Relaxed structures: amorphous SiO2/HfO2 with an oxide layer of 50% P and 50% Sn

Each slab has the added oxide between SiO2 below and HfO2 above. Learned potentials melted, quenched and relaxed it. DFT then relaxed only its middle, for up to 12 steps.

A slab (Hf24O114P4Si24Sn4), relaxed in r2SCAN:
170
Lattice="10.5 0 0 0 10.5 0 0 0 30" pbc="T T F"
O 8.543 4.627 5.337
O 1.223 1.496 5.368
O 0.797 4.043 5.361
O 10.306 6.548 5.359
O 5.775 4.204 5.598
O 3.434 2.932 5.653
O 0.224 9.252 5.697
Si 10.056 5 5.842
Si 1.808 2.898 5.977
Si 1.114 0.074 6.15
Si 7.151 4.893 6.161
O 6.842 6.506 6.193
O 2.092 7.518 6.189
Si 0.482 7.724 6.241
O 2.669 10.062 6.203
O 4.549 8.046 6.499
Si 4.738 3.371 6.555
Si 3.081 8.616 6.837
Si 5.918 7.465 7.13
O 5.706 2.26 7.326
O 0.391 0.531 7.518
O 10.038 4.964 7.473
O 1.788 3.089 7.615
O 7.397 4.171 7.608
O 6.677 8.809 7.612
O 8.363 1.619 7.703
O 4.088 4.281 7.752
O 0.072 7.45 7.817
Si 7.131 2.637 8.092
Si 9.507 0.617 8.325
O 5.611 6.534 8.423
O 2.691 8.867 8.402
O 8.942 9.605 8.43
Si 2.647 4.184 8.487
O 1.87 5.605 8.477
Si 0.286 5.98 8.497
Si 7.537 9.067 8.958
O 6.766 2.375 9.619
O 7.729 7.623 9.636
O 9.87 1.139 9.805
Si 6.311 6.869 9.922
O 6.648 10.035 9.943
O 2.726 3.486 9.957
O 10.345 6.133 10.02
Si 2.6 9.089 9.986
O 3.887 10.056 10.349
O 1.189 9.75 10.444
O 2.787 7.679 10.719
O 5.402 7.947 10.741
Si 5.347 9.559 10.802
Si 0.266 0.472 10.978
O 6.739 5.787 11.028
Si 6.992 2.772 11.137
O 8.243 3.794 11.162
Si 1.907 3.101 11.34
O 0.678 4.131 11.332
O 1.296 1.608 11.468
Si 0.234 5.661 11.535
O 5.573 3.361 11.655
Si 7.945 5.167 11.936
O 3.886 5.548 11.873
O 7.486 1.551 12.051
Si 2.933 6.877 12.126
O 9.63 10.46 12.071
O 9.301 5.933 12.262
O 5.489 10.16 12.321
Si 4.363 4.104 12.44
O 1.384 6.422 12.361
O 3.077 3.146 12.479
Si 8.553 0.774 12.98
O 3.543 7.816 13.271
O 7.376 4.641 13.389
P 5.788 0.071 13.774
O 0.703 3.438 13.833
O 5.959 6.562 13.843
O 7.336 10.486 13.902
O 9.451 1.616 13.971
O 4.96 4.297 13.982
O 5.093 1.432 14.173
P 6.242 5.144 14.319
P 0.298 2.275 14.622
O 1.467 1.112 14.717
O 4.994 9.69 14.732
Sn 4.64 7.675 14.953
Sn 3.497 1.053 15.425
O 6.619 4.956 15.754
O 3.079 6.933 15.844
O 10.379 2.354 16.08
O 6.064 7.863 16.226
O 9.028 6.969 16.37
O 1.897 4.837 16.571
O 2.812 10.139 16.602
O 10.169 9.864 16.715
O 2.924 2.303 16.771
Hf 0.951 0.791 17.007
P 2.381 6.193 17.017
Sn 7.239 6.54 17.114
O 1.328 7.216 17.535
Hf 9.922 8.152 17.646
O 3.37 5.848 18.164
O 0.818 2.36 18.442
Hf 2.752 3.674 18.385
O 5.861 5.791 18.369
O 7.913 7.954 18.465
O 7.894 0.086 18.675
O 4.779 0.326 18.749
O 8.224 2.783 18.717
O 8.359 5.318 18.657
O 4.818 8.279 18.679
O 4.752 3.277 18.757
O 1.331 10.335 18.759
Hf 3.188 9.528 18.945
Hf 6.611 3.976 19.144
O 1.17 4.851 19.071
Hf 9.904 3.882 19.183
Sn 6.459 9.353 19.168
O 10.13 7.569 19.654
Hf 4.72 6.631 20.002
O 2.773 7.849 20.023
O 2.777 2.51 20.088
Hf 8.219 1.283 20.236
Hf 1.06 1.231 20.3
Hf 4.668 1.636 20.288
Hf 1.329 6.448 20.294
Hf 8.253 6.703 20.266
O 6.475 7.768 20.525
O 6.476 2.545 20.55
O 9.973 2.574 20.621
O 3.024 0.055 20.696
O 9.924 0.066 20.745
O 6.536 5.252 20.718
O 3.124 5.391 20.726
O 6.415 0.072 20.788
O 9.864 5.296 20.766
O 1.215 1.222 22.379
O 4.721 1.218 22.374
O 8.226 1.218 22.374
O 1.224 6.474 22.388
O 4.73 6.473 22.379
O 8.225 6.471 22.383
O 1.222 3.948 22.577
O 4.725 3.945 22.565
O 8.224 3.944 22.574
O 1.22 9.193 22.58
O 4.721 9.193 22.573
O 8.224 9.191 22.575
Hf 2.975 5.064 22.863
Hf 6.475 5.062 22.862
Hf 9.972 5.063 22.869
Hf 2.971 10.31 22.862
Hf 6.473 10.307 22.856
Hf 9.971 10.311 22.863
Hf 1.221 2.475 23.963
Hf 4.723 2.475 23.956
Hf 8.222 2.471 23.96
Hf 1.222 7.726 23.973
Hf 4.724 7.724 23.966
Hf 8.222 7.723 23.97
O 2.97 1.183 24.33
O 6.473 1.179 24.325
O 9.968 1.18 24.336
O 2.981 6.432 24.338
O 6.474 6.429 24.339
O 9.972 6.431 24.345
O 2.976 3.623 24.385
O 6.47 3.621 24.386
O 9.97 3.622 24.393
O 2.972 8.875 24.393
O 6.472 8.873 24.389
O 9.97 8.874 24.397

A slab (Hf24O114P4Si24Sn4), relaxed in r2SCAN:
170
Lattice="10.5 0 0 0 10.5 0 0 0 30" pbc="T T F"
O 4.267 8.167 5.318
O 4.216 2.88 5.446
O 5.078 5.465 5.371
O 3.462 0.288 5.561
O 1.594 2.156 5.84
O 9.48 2.924 5.758
O 6.843 3.628 5.81
Si 5.203 6.975 5.997
O 1.657 8.867 5.957
Si 3.172 1.799 6.117
Si 5.261 3.991 6.071
O 6.788 7.422 6.099
Si 3.259 9.254 6.068
O 10.28 0.239 6.193
O 8.656 5.58 6.28
O 9.494 8.159 6.329
Si 0.085 1.847 6.389
Si 8.335 3.964 6.385
Si 0.212 9.227 6.68
Si 8.275 7.118 6.761
O 4.516 6.729 7.437
O 3.715 9.208 7.638
O 3.427 1.845 7.728
O 4.916 3.97 7.683
O 0.013 2.103 7.991
O 8.313 3.641 7.965
O 0.502 9.185 8.299
O 8.092 7.309 8.381
Si 3.869 7.798 8.436
Si 4.4 2.756 8.657
Si 9.313 2.744 8.859
O 2.362 7.375 8.864
O 5.733 1.923 9.052
O 8.337 1.543 9.402
Si 1.024 8.122 9.386
O 10.364 7.023 9.671
O 4.755 7.766 9.781
O 3.704 3.372 9.932
Si 8.757 7.217 9.853
Si 6.904 1.764 10.102
O 9.976 3.377 10.251
O 8.181 5.951 10.697
O 8.443 8.568 10.735
O 1.274 9.017 10.697
O 6.51 0.514 11.036
O 6.901 3.121 10.99
O 3.535 5.724 11.101
Si 4.517 7.02 11.202
Si 3.489 4.106 11.347
O 5.904 6.544 11.831
O 2.122 3.454 11.874
Sn 0.193 3.461 12.097
Si 7.418 6.085 12.135
O 3.949 8.162 12.167
Si 1.054 8.933 12.291
O 4.735 3.763 12.366
Si 8.523 8.764 12.372
Si 6.334 3.389 12.496
Si 6.376 0.44 12.642
O 1.385 7.423 12.729
O 10.029 9.275 12.72
O 7.262 4.671 12.936
O 10.48 5.23 12.883
O 8.168 7.278 12.942
O 2.181 9.941 12.908
O 4.862 0.003 13.018
O 7.494 9.835 13.036
Si 3.696 9.408 13.136
O 6.616 1.951 13.245
Si 1.1 6.126 13.625
O 10.282 2.414 13.729
O 2.499 5.314 13.801
O 3.683 8.826 14.648
O 5.428 3.706 14.93
Sn 3.937 4.906 15.025
O 0.524 6.723 15.024
O 5.852 7.68 15.286
Si 10.12 2.686 15.367
O 8.569 6.894 15.546
O 8.662 3.392 15.598
O 1.104 3.492 15.737
P 4.427 8.031 15.73
O 3.711 6.678 15.905
O 5.848 1.109 16.121
P 9.989 6.834 16.18
Hf 6.825 3.158 16.382
O 10.306 1.512 16.461
O 7.281 9.408 16.668
O 3.142 4.402 16.778
Sn 7.116 7.189 16.849
O 6.305 5.229 16.947
O 10.224 8.127 16.924
P 2 3.33 17.027
O 10.064 5.536 16.962
O 4.329 8.831 16.988
P 6.761 0.281 17.051
O 7.843 1.38 17.265
O 2.679 2.015 17.283
O 1.167 3.811 18.242
O 6.009 3.123 18.284
O 5.975 0.08 18.421
Sn 9.829 1.399 18.415
Hf 4.834 5.183 18.545
O 5.911 7.206 18.472
O 0.615 10.231 18.549
O 8.403 6.92 18.588
O 8.866 3.301 18.784
O 3.483 6.779 18.875
Hf 4.434 1.701 19.002
Hf 9.872 5.168 19.006
O 0.533 6.847 18.987
Hf 9.967 8.614 19.039
O 8.665 10.309 19.001
O 3.436 10.407 18.961
O 3.703 3.572 19.139
Hf 4.442 8.621 19.074
O 0.716 1.794 19.958
O 6.031 5.133 20.103
Hf 7.286 3.304 20.201
Hf 1.818 10.465 20.214
Hf 2.019 3.467 20.323
Hf 7.159 6.964 20.274
Hf 7.191 10.469 20.343
O 5.918 1.667 20.4
Hf 1.986 6.827 20.35
O 5.976 8.753 20.423
O 0.666 4.946 20.515
O 8.473 5.196 20.638
O 0.771 8.726 20.565
O 3.18 1.663 20.735
O 8.521 8.505 20.725
O 3.24 8.572 20.736
O 8.396 1.667 20.8
O 3.163 5.193 20.87
O 2.056 3.396 22.413
O 7.304 3.398 22.413
O 2.056 6.897 22.411
O 7.306 6.893 22.411
O 2.056 10.398 22.411
O 7.306 10.395 22.412
O 4.584 3.4 22.612
O 9.834 3.392 22.612
O 4.585 6.898 22.61
O 9.835 6.895 22.609
O 4.584 10.398 22.612
O 9.836 10.394 22.611
Hf 3.473 1.648 22.896
Hf 8.723 1.643 22.897
Hf 3.473 5.149 22.897
Hf 8.724 5.144 22.896
Hf 3.473 8.647 22.896
Hf 8.724 8.646 22.896
Hf 0.81 3.392 23.999
Hf 6.058 3.397 24
Hf 0.809 6.893 23.998
Hf 6.061 6.896 23.998
Hf 0.812 10.393 23.999
Hf 6.059 10.396 23.999
O 2.107 1.645 24.369
O 4.913 1.649 24.424
O 7.354 1.645 24.368
O 10.166 1.643 24.424
O 2.107 5.147 24.37
O 4.916 5.15 24.423
O 7.358 5.149 24.371
O 10.167 5.144 24.421
O 2.107 8.645 24.369
O 4.915 8.646 24.423
O 7.356 8.648 24.368
O 10.166 8.644 24.423

A slab (Hf24O114P4Si24Sn4), relaxed in r2SCAN:
170
Lattice="10.5 0 0 0 10.5 0 0 0 30" pbc="T T F"
O 6.141 0.869 5.272
O 5.346 5.989 5.45
O 4.824 8.987 5.393
O 6.362 3.542 5.498
O 8.602 1.873 5.559
O 3.577 0.885 5.892
Si 7.016 2.098 5.899
Si 4.957 0.007 6
O 0.947 1.643 6.033
O 10.083 3.88 6.022
O 1.465 5.712 6.126
O 9.335 6.486 6.083
Si 5.143 7.518 6.06
Si 9.977 2.309 6.367
Si 5.979 4.816 6.428
O 6.708 7.78 6.54
Si 10.425 5.354 6.578
Si 2.174 0.802 6.713
O 1.809 9.721 6.684
O 3.753 7.246 6.923
Si 7.979 6.825 6.958
O 7.331 5.355 7.147
Si 2.366 6.455 7.277
O 6.782 2.084 7.511
O 5.356 10.391 7.597
O 5.014 4.557 7.709
O 1.222 7.476 7.822
O 9.706 1.882 7.914
Si 1.21 9.049 8.032
O 10.347 5.186 8.193
O 2.41 1.189 8.309
O 8.545 7.534 8.278
O 10.334 9.829 8.307
Si 6.513 0.741 8.368
O 2.702 5.34 8.404
O 7.905 10.429 8.387
Si 9.359 0.531 8.748
Si 4.13 4.897 9.025
O 2.389 9.173 9.165
O 1.221 3.248 9.362
Si 2.54 2.355 9.485
O 3.804 3.376 9.568
Si 0.286 4.533 9.587
O 6.06 1.163 9.851
Si 8.375 7.754 9.909
O 4.548 5.912 10.152
O 9.504 0.769 10.324
O 9.57 3.937 10.502
O 0.958 5.726 10.457
O 9.8 8.307 10.5
O 7.119 8.705 10.511
O 2.569 1.469 10.835
Sn 2.984 10.072 10.761
O 7.827 6.544 10.922
Si 5.942 0.725 11.41
O 4.824 10.022 11.456
Si 4.345 5.851 11.781
Si 6.822 7.614 11.764
O 1.633 9.175 11.781
Si 9.053 0.673 11.873
Si 0.14 8.622 11.881
O 7.449 0.504 12.008
Si 9.677 3.678 12.097
Si 1.171 5.853 12.056
O 5.288 7.123 12.118
O 5.035 4.468 12.192
O 5.37 1.925 12.311
O 2.794 5.973 12.261
O 9.591 2.092 12.49
O 0.346 7.158 12.605
O 9.786 9.877 12.612
O 8.33 4.397 12.705
O 0.499 4.474 12.668
Si 5.192 3.23 13.204
O 7.242 8.058 13.256
O 6.571 3.48 14.158
P 7.855 4.382 14.189
O 4.047 3.119 14.306
O 1.63 9.361 14.576
O 4.769 5.834 14.689
O 7.564 5.758 14.68
Sn 6.088 7.29 14.749
O 8.947 3.667 14.951
O 4.658 8.639 14.989
Hf 0.146 10.129 15.561
O 10.486 1.55 15.748
Sn 4.566 4.238 15.873
Hf 2.98 8.864 15.891
O 9.009 9.154 16.126
O 6.883 7.92 16.523
O 5.159 2.228 16.682
Sn 9.868 3.114 16.673
O 2.442 7.17 16.688
O 3.529 0.218 16.846
O 3.022 4.262 17.038
P 8.319 8.104 17.05
O 9.104 6.825 17.095
O 1.222 9.82 17.137
O 5.834 4.933 17.183
O 0.399 4.626 17.395
P 4.452 1.234 17.514
O 8.467 3.719 17.837
Hf 2.116 5.728 17.94
O 5.463 0.308 18.303
O 8.258 8.762 18.478
O 3.529 1.804 18.633
Hf 9.301 5.355 18.722
Hf 2.014 0.19 18.83
O 0.288 1.532 18.797
Hf 5.639 5.398 19.021
O 3.867 6.417 19.015
O 0.52 6.57 19.025
O 7.462 6.219 19.164
O 3.311 9.343 19.449
O 7.434 0.753 19.546
Hf 9.35 0.107 19.602
O 0.643 9.556 19.71
P 6.045 0.246 19.773
O 5.266 3.799 20.004
O 2.178 3.896 20.123
O 9.771 4.174 20.215
O 5.978 9.269 20.208
Hf 0.47 2.754 20.537
Hf 3.711 2.769 20.546
Hf 3.917 7.818 20.5
Hf 7.548 7.777 20.501
Hf 0.322 7.794 20.587
O 5.269 1.099 20.765
O 2.184 1.3 20.883
O 5.687 6.775 20.938
O 9.025 9.125 20.884
O 9.187 6.63 20.986
O 9.507 1.337 21.065
O 2.18 7.042 21.06
O 0.438 2.583 22.66
O 3.932 2.586 22.658
O 7.439 2.583 22.657
O 0.437 7.833 22.655
O 3.932 7.835 22.655
O 7.439 7.833 22.653
O 0.441 0.057 22.85
O 3.939 0.06 22.849
O 3.939 5.309 22.85
O 7.441 5.307 22.845
O 7.441 0.058 22.851
O 0.442 5.305 22.851
Hf 2.189 1.177 23.143
Hf 5.691 1.175 23.141
Hf 9.192 1.175 23.143
Hf 2.19 6.426 23.141
Hf 5.692 6.425 23.136
Hf 9.192 6.424 23.138
Hf 0.441 3.84 24.244
Hf 3.94 3.843 24.241
Hf 7.442 3.841 24.238
Hf 0.44 9.088 24.24
Hf 3.939 9.092 24.239
Hf 7.441 9.088 24.238
O 9.191 2.548 24.613
O 2.189 2.55 24.615
O 5.689 2.551 24.609
O 2.188 7.8 24.611
O 5.69 7.799 24.604
O 9.189 7.796 24.607
O 2.192 4.992 24.671
O 5.693 4.991 24.665
O 9.189 4.99 24.667
O 2.191 10.241 24.669
O 5.69 10.239 24.668
O 9.191 10.238 24.669

A slab (Hf24O114P4Si24Sn4), relaxed in r2SCAN:
170
Lattice="10.5 0 0 0 10.5 0 0 0 30" pbc="T T F"
O 1.266 4.502 5.302
O 0.423 7.21 5.411
O 9.204 5.132 5.479
O 2.024 1.841 5.628
O 6.231 4.824 5.667
O 7.524 7.031 5.736
O 1.295 9.807 5.696
O 6.347 9.361 5.817
Si 0.225 5.643 5.867
O 9.134 9.117 5.851
O 3.734 3.728 6.011
Si 2.143 3.384 6.131
Si 7.704 5.474 6.074
Si 0.193 8.676 6.136
O 3.873 10.435 6.22
Si 7.675 8.526 6.298
Si 2.305 0.413 6.361
Si 4.957 4.532 6.696
Si 5.14 9.681 6.893
O 4.251 5.845 7.334
O 0.579 5.734 7.461
O 7.866 5.01 7.622
O 4.654 8.32 7.632
O 1.551 3.405 7.673
O 0.396 8.59 7.727
O 2.048 0.667 7.945
O 5.615 3.677 7.913
O 7.579 8.41 7.923
O 5.914 10.472 8.094
O 7.849 2.363 8.362
Si 7.139 3.821 8.442
Si 4.088 7.032 8.422
Si 1.022 4.642 8.585
O 2.556 7.418 8.772
Si 7.001 9.549 8.917
O 10.348 1.395 9.052
Si 1.189 8.236 9.075
O 8.291 10.437 9.236
Si 1.259 0.657 9.326
Si 8.762 1.456 9.392
O 2.397 4.815 9.494
O 4.979 6.6 9.647
O 10.394 4.73 9.791
O 1.283 9.631 9.878
O 6.988 4.209 10.024
O 0.263 7.292 9.957
O 2.067 1.464 10.445
O 6.38 9.1 10.352
O 4.37 0.228 10.535
O 8.434 6.225 10.644
Si 10.038 6.087 10.699
O 4.074 3.016 10.765
O 8.615 1.871 10.947
Si 2.979 4.263 10.911
Si 3.542 1.506 11.082
Si 7.308 5.232 11.22
Si 4.725 6.645 11.238
Si 5.152 9.527 11.32
O 3.633 5.553 11.65
O 4.304 8.163 11.601
O 1.815 3.7 11.832
O 6.144 6.185 11.803
O 9.182 9.394 12.195
O 10.348 6.328 12.295
Sn 9.247 0.806 12.466
O 7.733 4.438 12.592
O 3.474 1.294 12.735
O 5.451 10.129 12.792
O 0.505 1.24 13.049
Sn 9.787 7.907 13.33
Sn 1.642 2.745 13.515
O 7.699 1.378 13.553
Si 4.469 0.46 13.807
O 1.03 8.842 13.909
O 7.851 7.832 14.017
O 0.765 4.36 14.165
Si 7.459 4.707 14.159
O 6.386 5.892 14.505
O 5.459 1.5 14.58
P 6.947 1.814 14.803
O 6.896 3.369 14.884
O 8.845 5.149 14.89
O 3.725 10.119 14.936
O 2.788 2.443 15.021
P 6.821 7.322 15.06
O 5.634 8.239 15.177
O 9.626 2.684 15.317
Si 10.176 4.182 15.297
P 0.716 8.92 15.435
O 10.306 7.594 15.502
O 10.221 10.067 15.646
O 7.485 1.197 16.062
O 7.468 7.057 16.403
O 1.883 8.901 16.385
Sn 4.05 8.935 16.509
Hf 9.544 1.204 16.723
O 0.093 4.868 16.674
O 3.382 4.563 16.807
O 3.716 7.033 16.823
Hf 2.832 2.607 16.991
Hf 9.282 6.362 16.994
O 0.993 1.589 17.098
O 4.397 1.653 17.606
P 3.525 5.792 17.711
O 4.99 9.522 18.205
O 9.441 7.703 18.314
O 9.388 0.063 18.387
O 9.325 2.527 18.377
O 4.841 5.6 18.511
O 8.684 5.272 18.616
O 2.265 5.919 18.587
O 2.019 3.105 18.851
O 1.836 10.45 19.099
Hf 0.603 1.597 19.189
Hf 5.319 1.449 19.363
O 6.811 3.023 19.668
Hf 8.717 3.724 19.899
Hf 8.838 6.841 20.025
O 4.307 2.897 20.098
O 7.316 8.248 20.121
Hf 8.732 9.831 20.073
Hf 5.354 4.537 20.192
Hf 1.71 4.582 20.155
Hf 5.175 8.994 20.223
O 3.436 8.142 20.293
Hf 1.623 9.026 20.31
O 6.928 0.308 20.434
O 4.178 0.254 20.535
O 0.108 3.121 20.492
O 10.225 8.327 20.523
O 10.491 5.658 20.622
O 10.429 0.382 20.747
O 7.213 5.498 20.676
O 3.528 5.333 20.781
O 1.818 4.335 22.298
O 5.322 4.326 22.301
O 8.818 4.33 22.298
O 1.813 9.581 22.297
O 5.32 9.577 22.303
O 8.81 9.58 22.301
O 1.819 1.605 22.499
O 5.319 1.601 22.506
O 8.817 1.605 22.502
O 1.817 6.857 22.483
O 5.316 6.851 22.491
O 8.814 6.854 22.488
Hf 0.066 0.49 22.787
Hf 3.567 0.49 22.793
Hf 7.068 0.488 22.794
Hf 0.065 5.74 22.776
Hf 3.564 5.738 22.781
Hf 7.066 5.735 22.781
Hf 1.819 3.076 23.884
Hf 5.32 3.073 23.888
Hf 8.82 3.076 23.886
Hf 1.815 8.321 23.877
Hf 5.317 8.318 23.881
Hf 8.815 8.319 23.88
O 0.068 4.365 24.249
O 0.07 1.924 24.315
O 3.568 1.924 24.32
O 7.07 1.922 24.322
O 3.566 4.364 24.253
O 7.071 4.363 24.256
O 0.067 7.169 24.303
O 3.563 7.169 24.307
O 7.065 7.167 24.308
O 0.062 9.61 24.252
O 3.561 9.609 24.256
O 7.064 9.607 24.261

A slab (Hf24O114P4Si24Sn4), relaxed in r2SCAN:
170
Lattice="10.5 0 0 0 10.5 0 0 0 30" pbc="T T F"
O 4.432 2.27 5.221
O 1.666 3.479 5.338
O 6.175 0.134 5.506
O 7.003 2.709 5.638
O 9.395 3.806 5.565
Si 5.783 1.675 5.948
O 8.606 9.774 5.889
Si 3.135 2.977 5.954
O 7.207 5.324 6.181
O 6.801 7.912 6.162
O 0.163 8.031 6.212
Si 0.353 3.848 6.289
Si 7.929 3.869 6.291
Si 7.053 9.508 6.332
O 0.58 0.2 6.446
O 3.737 4.37 6.519
Si 10.016 9.482 6.629
O 2.503 6.864 6.665
O 0.433 5.36 6.906
O 2.725 1.775 6.959
Si 6.63 6.561 7.067
Si 0.928 6.899 7.118
Si 3.577 5.791 7.264
Si 1.262 1.297 7.449
O 0.365 2.667 7.436
O 5.041 6.431 7.356
O 5.627 1.62 7.582
O 8.175 3.65 7.878
O 6.676 9.743 7.905
O 9.646 9.429 8.197
O 7.392 6.573 8.512
Si 6.426 0.661 8.64
O 2.892 5.455 8.696
O 0.65 7.372 8.674
O 1.536 0.612 8.877
O 7.923 1.244 8.902
Si 7.929 2.89 9.241
Si 10.29 8.535 9.402
O 6.548 3.535 9.892
O 5.67 0.249 10.027
Si 7.769 7.116 9.993
O 9.101 3.322 10.181
O 9.243 7.658 10.216
Si 2.401 5.164 10.259
Si 1.244 0.428 10.44
O 0.923 4.462 10.352
O 5.168 5.94 10.403
O 6.889 8.39 10.435
O 0.472 9.505 10.497
Si 6.345 4.854 10.831
O 0.496 1.773 10.865
O 7.655 5.798 10.909
O 2.692 6.646 10.932
Si 10.45 3.287 11.019
Si 5.848 9.454 10.998
O 4.496 8.575 11.161
O 3.214 4.188 11.344
Si 4.237 6.971 11.313
O 2.509 0.332 11.45
O 6.083 4.364 12.345
O 6.464 10.1 12.403
O 10.014 3.395 12.546
O 4.658 6.608 12.843
Si 2.781 3.969 12.933
Si 2.389 0.799 13.004
O 2.457 2.402 13.151
O 1.561 4.883 13.393
Si 5.267 5.226 13.437
O 1.012 0.21 13.622
O 8.544 0 13.762
O 3.675 0.197 13.791
O 8.821 5.905 13.777
P 7.064 10.079 13.836
O 4.054 4.302 13.915
Hf 10.283 4.447 14.211
O 6.874 8.657 14.358
O 6.312 5.699 14.607
O 6.364 0.648 14.695
Sn 10.099 0.765 14.817
P 7.872 5.499 14.915
O 8.213 4.078 15.238
O 10.499 2.599 15.279
Sn 4.507 0.758 15.425
O 4.758 2.649 16.014
O 0.342 5.128 16.041
O 8.057 6.512 16.058
Sn 6.684 7.927 16.274
O 5.043 9.241 16.269
O 10.247 10.235 16.469
O 2.41 2.857 16.611
O 3.117 10.489 16.776
O 7.82 9.328 16.975
P 3.807 3.325 17.09
Sn 0.645 3.654 17.22
O 3.84 4.817 17.294
P 3.885 9.243 17.362
O 3.247 7.911 17.524
Si 9.329 9.388 17.514
O 5.897 6.883 17.714
O 9.965 7.98 17.974
O 9.737 2.618 18.11
O 4.239 2.592 18.387
O 4.463 9.824 18.672
O 1.279 4.973 18.81
O 9.188 10.289 18.917
O 1.684 2.44 19.139
Hf 3.595 6.241 19.122
O 8.634 5.599 19.217
Hf 0 6.574 19.312
O 1.571 10.413 19.251
Hf 0 1.356 19.448
Hf 3.282 1.139 19.529
O 5.247 4.893 19.539
Hf 6.672 6.391 19.513
O 1.929 7.409 19.738
O 7.175 8.296 19.999
O 4.789 7.5 20.112
O 5.184 1.132 20.216
O 7.222 2.853 20.549
Hf 5.376 9.525 20.606
Hf 5.298 3.209 20.694
Hf 1.648 3.897 20.692
Hf 8.686 4.127 20.729
O 10.173 8.003 20.736
Hf 1.511 9.083 20.737
Hf 8.677 9.378 20.736
O 10.28 2.775 20.849
O 3.106 5.3 20.925
O 3.288 2.581 21.023
O 0.021 5.324 21.138
O 3.36 10.09 21.123
O 10.421 0.048 21.203
O 7.123 5.441 21.282
O 7.06 10.446 21.282
O 1.702 4.073 22.828
O 5.201 4.075 22.826
O 8.71 4.074 22.828
O 1.703 9.323 22.827
O 5.204 9.327 22.827
O 8.71 9.322 22.828
O 1.702 1.351 23.024
O 5.199 1.354 23.02
O 8.7 1.351 23.025
O 1.699 6.601 23.027
O 5.199 6.603 23.024
O 8.696 6.6 23.026
Hf 3.45 0.239 23.311
Hf 6.949 0.241 23.312
Hf 10.451 0.238 23.311
Hf 3.448 5.49 23.313
Hf 6.947 5.49 23.314
Hf 10.448 5.488 23.314
Hf 1.702 2.824 24.413
Hf 5.2 2.825 24.411
Hf 8.703 2.825 24.412
Hf 1.7 8.075 24.413
Hf 5.199 8.076 24.412
Hf 8.7 8.074 24.413
O 3.452 1.679 24.837
O 6.948 1.68 24.837
O 10.451 1.678 24.835
O 3.45 4.121 24.785
O 6.951 4.119 24.783
O 10.452 4.119 24.788
O 3.45 6.93 24.838
O 6.946 6.928 24.84
O 10.447 6.928 24.837
O 3.449 9.37 24.784
O 6.951 9.37 24.782
O 10.452 9.368 24.785
